Relaxed structures from a DFT study of the step O-HfCl3* + H2O → O-HfCl2(OH)* + HCl (earlier: HfCl4 binds at O-H and loses Cl as HCl) on hydroxylated α-Al2O3(0001), with 15.3 bridging OH per nm²

They can include metastable forms, forms that only their symmetry keeps from distorting, and reference structures, such as a clean host or a free molecule. Many lattices were held, and may come from another functional. Learned potentials proposed many of the starting structures, and made any amorphous part.

A slab (49 Al, 2 Cl, 21 H, 1 Hf and 85 O atoms), relaxed in r2SCAN+rVV10 with the first 35 atoms held:
158
Lattice="12.5758 0 0 -6.2879 10.891 0 0 0 20" pbc="T T F"
Al 0.001 0 4.75
Al 8.085 1.556 4.75
Al 3.594 3.112 4.75
Al -0.897 4.668 4.75
Al 7.187 6.224 4.75
Al 2.696 7.78 4.75
Al -1.796 9.335 4.75
O 11.002 0.59 4.887
O 1.299 1.069 4.887
O 3.871 1.453 4.887
O 6.511 2.146 4.887
O 9.383 2.625 4.887
O -0.621 3.009 4.887
O 2.019 3.702 4.887
O 4.892 4.181 4.887
O 7.464 4.565 4.887
O -2.472 5.258 4.887
O 0.401 5.737 4.887
O 2.972 6.121 4.887
O 5.612 6.814 4.887
O -4.091 7.293 4.887
O -1.519 7.677 4.887
O 1.121 8.369 4.887
O 3.994 8.848 4.887
O 6.565 9.233 4.887
O -3.37 9.925 4.887
O -0.498 10.404 4.887
O 2.074 10.789 4.887
Al 5.391 1.038 5.752
Al 0.899 2.594 5.752
Al 8.984 4.149 5.752
Al 4.492 5.705 5.752
Al 0.001 7.261 5.752
Al -4.491 8.817 5.752
Al 3.594 10.373 5.752
Al 2.695 0.516 6.029
Al 10.78 2.073 6.029
Al 6.291 3.631 6.03
Al 1.796 5.187 6.025
Al -2.695 6.744 6.029
Al 5.392 8.299 6.031
Al 0.899 9.857 6.029
O 4.277 0.069 7.03
O 6.789 0.561 7.028
O 9.6 0.933 7.027
O -0.214 1.619 7.029
O 2.297 2.113 7.023
O 5.11 2.49 7.029
O 7.87 3.179 7.032
O 10.381 3.669 7.026
O 0.615 4.044 7.025
O 3.379 4.734 7.027
O 5.89 5.224 7.029
O 8.702 5.599 7.029
O -1.118 6.293 7.024
O 1.398 6.786 7.026
O 4.207 7.153 7.028
O 6.972 7.844 7.028
O -3.093 8.339 7.026
O -0.285 8.714 7.03
O 2.477 9.404 7.03
O 4.991 9.892 7.028
O -4.773 10.265 7.026
Al 8.09 1.556 7.905
Al 3.598 3.107 7.885
Al -0.905 4.667 7.891
Al 7.191 6.224 7.902
Al 2.695 7.785 7.899
Al -1.803 9.34 7.905
Al -6.283 10.883 7.906
Al -0.014 7.282 8.346
Al 5.393 1.037 8.364
Al 0.896 2.573 8.352
Al 8.982 4.151 8.366
Al 4.499 5.708 8.352
Al -4.49 8.816 8.365
Al 3.596 10.374 8.361
O 8.365 0.129 9.209
O 11.19 0.476 9.215
O 1.118 0.951 9.209
O 3.865 1.675 9.209
O 6.696 2.039 9.22
O 9.204 2.523 9.22
O -0.61 3.229 9.21
O 2.211 3.597 9.187
O 4.696 4.079 9.224
O 7.462 4.79 9.217
O -2.279 5.139 9.221
O 0.2 5.641 9.179
O 2.961 6.337 9.205
O 5.801 6.704 9.204
O 8.306 7.182 9.217
O -1.524 7.899 9.213
O 1.305 8.253 9.222
O 3.807 8.734 9.207
O 6.565 9.451 9.215
O -3.181 9.811 9.217
O -0.676 10.297 9.213
Al 1.763 5.184 9.999
Al 10.789 2.068 10.148
Al -2.689 6.731 10.15
Al 0.913 9.868 10.139
Al 2.7 0.506 10.168
Al 6.294 3.633 10.154
Al 5.393 8.292 10.152
Al 3.581 3.106 10.44
Al 12.558 0.009 10.475
Al 8.071 1.588 10.477
Al -0.874 4.653 10.466
Al 7.162 6.245 10.465
Al 2.692 7.807 10.478
Al -1.796 9.343 10.471
O 9.61 1.111 11.32
O 2.426 2.026 11.297
O 5.103 2.675 11.315
O 6.008 5.127 11.335
O 8.691 5.773 11.344
O -1.268 6.213 11.295
O 4.217 7.306 11.281
O -0.243 8.877 11.321
O 5.128 9.776 11.34
O -4.767 10.437 11.329
O 6.944 0.454 11.356
H 4.809 0.598 11.425
O -0.411 1.536 11.368
H 0.353 2.137 11.39
O 7.657 3.105 11.379
O -1.997 3.55 11.377
H 8.397 3.735 11.429
O 0.683 4.316 11.352
O 3.171 4.692 11.367
H 3.947 5.3 11.391
O 1.56 6.67 11.408
H 0.65 7.043 11.39
O 6.766 7.763 11.37
O -2.936 8.22 11.353
H 7.508 8.391 11.396
O 2.28 9.329 11.359
H 3.044 9.929 11.403
O -2.215 10.858 11.373
H 7.327 0.176 12.193
H 9.778 1.353 12.231
H 5.262 2.845 12.244
H -1.602 3.267 12.207
H 6.299 4.898 12.221
H 8.749 6.091 12.246
H 4.317 7.35 12.238
H -2.628 8.053 12.247
H -0.104 9.155 12.229
H 5.43 9.494 12.207
H -4.599 10.696 12.237
H 2.468 2.01 12.263
H -1.364 6.137 12.252
Hf 1.669 4.962 12.941
O 2.031 3.216 13.781
Cl 3.41 6.209 14.142
Cl -0.238 5.76 14.214
H 2.381 3.08 14.664

A slab (49 Al, 2 Cl, 21 H, 1 Hf and 85 O atoms), relaxed in rev-vdW-DF2 with the first 35 atoms held:
158
Lattice="12.5758 0 0 -6.2879 10.891 0 0 0 20" pbc="T T F"
Al 0.001 0 4.75
Al 8.085 1.556 4.75
Al 3.594 3.112 4.75
Al -0.897 4.668 4.75
Al 7.187 6.224 4.75
Al 2.696 7.78 4.75
Al -1.796 9.335 4.75
O 11.002 0.59 4.887
O 1.299 1.069 4.887
O 3.871 1.453 4.887
O 6.511 2.146 4.887
O 9.383 2.625 4.887
O -0.621 3.009 4.887
O 2.019 3.702 4.887
O 4.892 4.181 4.887
O 7.464 4.565 4.887
O -2.472 5.258 4.887
O 0.401 5.737 4.887
O 2.972 6.121 4.887
O 5.612 6.814 4.887
O -4.091 7.293 4.887
O -1.519 7.677 4.887
O 1.121 8.369 4.887
O 3.994 8.848 4.887
O 6.565 9.233 4.887
O -3.37 9.925 4.887
O -0.498 10.404 4.887
O 2.074 10.789 4.887
Al 5.391 1.038 5.752
Al 0.899 2.594 5.752
Al 8.984 4.149 5.752
Al 4.492 5.705 5.752
Al 0.001 7.261 5.752
Al -4.491 8.817 5.752
Al 3.594 10.373 5.752
Al 1.796 5.187 6.047
Al 2.695 0.517 6.052
Al 10.78 2.073 6.052
Al 6.291 3.631 6.052
Al -2.695 6.744 6.051
Al 5.392 8.299 6.053
Al 0.899 9.857 6.052
O 6.789 0.559 7.05
O 9.602 0.934 7.049
O 2.297 2.111 7.045
O 10.381 3.666 7.048
O 0.616 4.045 7.047
O 3.377 4.735 7.049
O -1.12 6.293 7.045
O 1.398 6.783 7.048
O 4.209 7.155 7.049
O -3.092 8.336 7.048
O 4.992 9.89 7.049
O -4.771 10.266 7.049
O 4.274 0.07 7.052
O -0.216 1.619 7.051
O 5.111 2.491 7.051
O 7.868 3.179 7.054
O 5.891 5.222 7.051
O 8.703 5.6 7.051
O 6.97 7.845 7.051
O -0.284 8.716 7.051
O 2.475 9.404 7.051
Al 8.089 1.556 7.936
Al 3.598 3.107 7.916
Al -0.905 4.666 7.921
Al 7.191 6.224 7.932
Al 2.695 7.785 7.93
Al -1.803 9.34 7.936
Al -6.283 10.883 7.938
Al 5.392 1.037 8.397
Al 0.896 2.574 8.384
Al 8.982 4.15 8.398
Al 4.499 5.708 8.384
Al -0.014 7.281 8.378
Al -4.489 8.816 8.398
Al 3.596 10.373 8.394
O 2.209 3.599 9.231
O 0.2 5.639 9.223
O 2.961 6.337 9.248
O 5.8 6.705 9.248
O 8.365 0.128 9.253
O 11.189 0.477 9.259
O 1.12 0.951 9.254
O 3.863 1.674 9.254
O 6.695 2.041 9.264
O 9.206 2.523 9.264
O -0.612 3.227 9.253
O 4.698 4.079 9.268
O 7.46 4.788 9.261
O -2.281 5.14 9.266
O 8.309 7.181 9.261
O -1.525 7.897 9.258
O 1.304 8.255 9.265
O 3.81 8.733 9.251
O 6.564 9.449 9.26
O -3.181 9.813 9.262
O -0.673 10.296 9.257
Al 1.763 5.187 10.059
Al 2.701 0.506 10.223
Al 10.789 2.067 10.201
Al 6.293 3.632 10.208
Al -2.689 6.73 10.204
Al 5.393 8.292 10.207
Al 0.915 9.868 10.192
Al 12.558 0.009 10.537
Al 8.07 1.589 10.537
Al 3.578 3.108 10.5
Al -0.875 4.651 10.524
Al 7.161 6.245 10.524
Al 2.69 7.807 10.538
Al -1.795 9.343 10.531
O 4.218 7.288 11.347
O 6.931 0.455 11.426
O 9.614 1.095 11.387
O -0.403 1.545 11.437
O 2.409 2.03 11.365
O 5.104 2.659 11.382
O 7.663 3.113 11.45
O -2.009 3.551 11.446
O 0.684 4.303 11.424
O 3.178 4.702 11.437
O 5.995 5.128 11.404
O 8.694 5.757 11.412
O -1.257 6.221 11.362
O 6.772 7.769 11.441
O -2.948 8.221 11.422
O -0.238 8.861 11.389
O 2.287 9.336 11.429
O 5.115 9.777 11.412
O -4.764 10.422 11.398
O -2.208 10.864 11.444
H 4.825 0.613 11.494
H 0.376 2.148 11.45
H 8.412 3.751 11.498
H 3.961 5.324 11.454
O 1.545 6.672 11.472
H 0.623 7.051 11.451
H 7.524 8.405 11.465
H 3.063 9.942 11.471
H 7.329 0.169 12.265
H 9.78 1.353 12.305
H 2.473 2.014 12.341
H 5.261 2.848 12.318
H -1.599 3.259 12.279
H 6.302 4.892 12.294
H -1.36 6.131 12.329
H 8.748 6.089 12.322
H 4.308 7.355 12.316
H -2.629 8.052 12.323
H -0.098 9.154 12.302
H 5.433 9.487 12.282
H -4.595 10.696 12.312
Hf 1.667 4.964 13.022
O 2.059 3.211 13.865
Cl 3.384 6.259 14.222
Cl -0.266 5.737 14.289
H 2.418 3.071 14.755

A slab (49 Al, 2 Cl, 21 H, 1 Hf and 85 O atoms), relaxed in PBEsol with the first 35 atoms held:
158
Lattice="12.5758 0 0 -6.2879 10.891 0 0 0 20" pbc="T T F"
Al 0.001 0 4.75
Al 8.085 1.556 4.75
Al 3.594 3.112 4.75
Al -0.897 4.668 4.75
Al 7.187 6.224 4.75
Al 2.696 7.78 4.75
Al -1.796 9.335 4.75
O 11.002 0.59 4.887
O 1.299 1.069 4.887
O 3.871 1.453 4.887
O 6.511 2.146 4.887
O 9.383 2.625 4.887
O -0.621 3.009 4.887
O 2.019 3.702 4.887
O 4.892 4.181 4.887
O 7.464 4.565 4.887
O -2.472 5.258 4.887
O 0.401 5.737 4.887
O 2.972 6.121 4.887
O 5.612 6.814 4.887
O -4.091 7.293 4.887
O -1.519 7.677 4.887
O 1.121 8.369 4.887
O 3.994 8.848 4.887
O 6.565 9.233 4.887
O -3.37 9.925 4.887
O -0.498 10.404 4.887
O 2.074 10.789 4.887
Al 5.391 1.038 5.752
Al 0.899 2.594 5.752
Al 8.984 4.149 5.752
Al 4.492 5.705 5.752
Al 0.001 7.261 5.752
Al -4.491 8.817 5.752
Al 3.594 10.373 5.752
Al 2.695 0.517 6.043
Al 10.78 2.073 6.043
Al 6.291 3.631 6.043
Al 1.796 5.187 6.038
Al -2.695 6.744 6.042
Al 5.392 8.299 6.045
Al 0.899 9.857 6.043
O 4.275 0.072 7.042
O 6.788 0.559 7.039
O 9.603 0.933 7.038
O -0.215 1.619 7.041
O 2.296 2.111 7.035
O 5.111 2.49 7.041
O 7.869 3.18 7.043
O 10.38 3.667 7.038
O 0.617 4.044 7.036
O 3.378 4.737 7.038
O 5.889 5.223 7.04
O 8.705 5.599 7.041
O -1.119 6.294 7.036
O 1.396 6.784 7.037
O 4.209 7.154 7.04
O 6.971 7.846 7.041
O -3.093 8.337 7.039
O -0.284 8.714 7.041
O 2.476 9.405 7.042
O 4.991 9.89 7.04
O -4.771 10.265 7.039
Al 8.09 1.555 7.92
Al 3.597 3.108 7.901
Al -0.904 4.666 7.905
Al 7.192 6.224 7.917
Al 2.695 7.784 7.915
Al -1.803 9.34 7.921
Al -6.282 10.882 7.923
Al 5.39 1.038 8.381
Al 0.897 2.573 8.368
Al 8.983 4.151 8.382
Al 4.498 5.708 8.367
Al -0.015 7.281 8.362
Al -4.489 8.816 8.383
Al 3.596 10.372 8.378
O 8.367 0.13 9.23
O 11.19 0.474 9.239
O 1.119 0.95 9.235
O 3.861 1.676 9.236
O 6.696 2.039 9.243
O 9.205 2.523 9.242
O -0.611 3.228 9.229
O 2.21 3.6 9.208
O 4.696 4.08 9.247
O 7.461 4.79 9.239
O -2.28 5.139 9.249
O 0.198 5.639 9.202
O 2.959 6.34 9.226
O 5.8 6.703 9.23
O 8.308 7.182 9.242
O -1.524 7.898 9.239
O 1.305 8.255 9.244
O 3.808 8.731 9.233
O 6.564 9.45 9.24
O -3.18 9.811 9.244
O -0.675 10.296 9.235
Al 1.763 5.188 10.03
Al 2.7 0.506 10.205
Al 10.79 2.066 10.173
Al 6.293 3.633 10.179
Al -2.688 6.73 10.183
Al 5.392 8.289 10.184
Al 0.915 9.87 10.162
Al 12.555 0.006 10.51
Al 8.07 1.591 10.509
Al 3.577 3.11 10.474
Al -0.877 4.651 10.495
Al 7.161 6.246 10.497
Al 2.688 7.809 10.511
Al -1.795 9.345 10.503
O 2.409 2.033 11.339
O 5.106 2.656 11.346
O -1.257 6.217 11.341
O 4.214 7.281 11.32
O 6.943 0.45 11.401
O 9.614 1.097 11.357
O -0.401 1.544 11.404
H 0.389 2.138 11.393
O 7.661 3.116 11.418
O -1.999 3.542 11.419
O 0.684 4.305 11.389
O 3.175 4.708 11.401
O 6.002 5.123 11.376
H 3.952 5.344 11.412
O 8.693 5.757 11.384
O 1.543 6.672 11.44
H 0.618 7.051 11.415
O 6.77 7.771 11.411
O -2.941 8.216 11.398
H 7.522 8.412 11.424
O -0.237 8.865 11.358
O 2.287 9.34 11.398
O 5.115 9.771 11.382
H 3.07 9.943 11.427
O -4.766 10.419 11.369
O -2.21 10.864 11.412
H 4.819 0.622 11.455
H 8.408 3.761 11.455
H 7.393 0.132 12.204
H -1.545 3.225 12.22
H 6.352 4.857 12.242
H 5.46 9.457 12.235
H 9.775 1.393 12.265
H 2.434 2.078 12.322
H 5.267 2.86 12.278
H -1.332 6.108 12.311
H 8.746 6.124 12.28
H 4.287 7.331 12.293
H -2.571 8.025 12.274
H -0.096 9.195 12.258
H -4.59 10.715 12.274
Hf 1.668 4.97 12.971
O 2.078 3.215 13.785
Cl -0.26 5.712 14.238
Cl 3.363 6.262 14.171
H 2.477 3.075 14.658
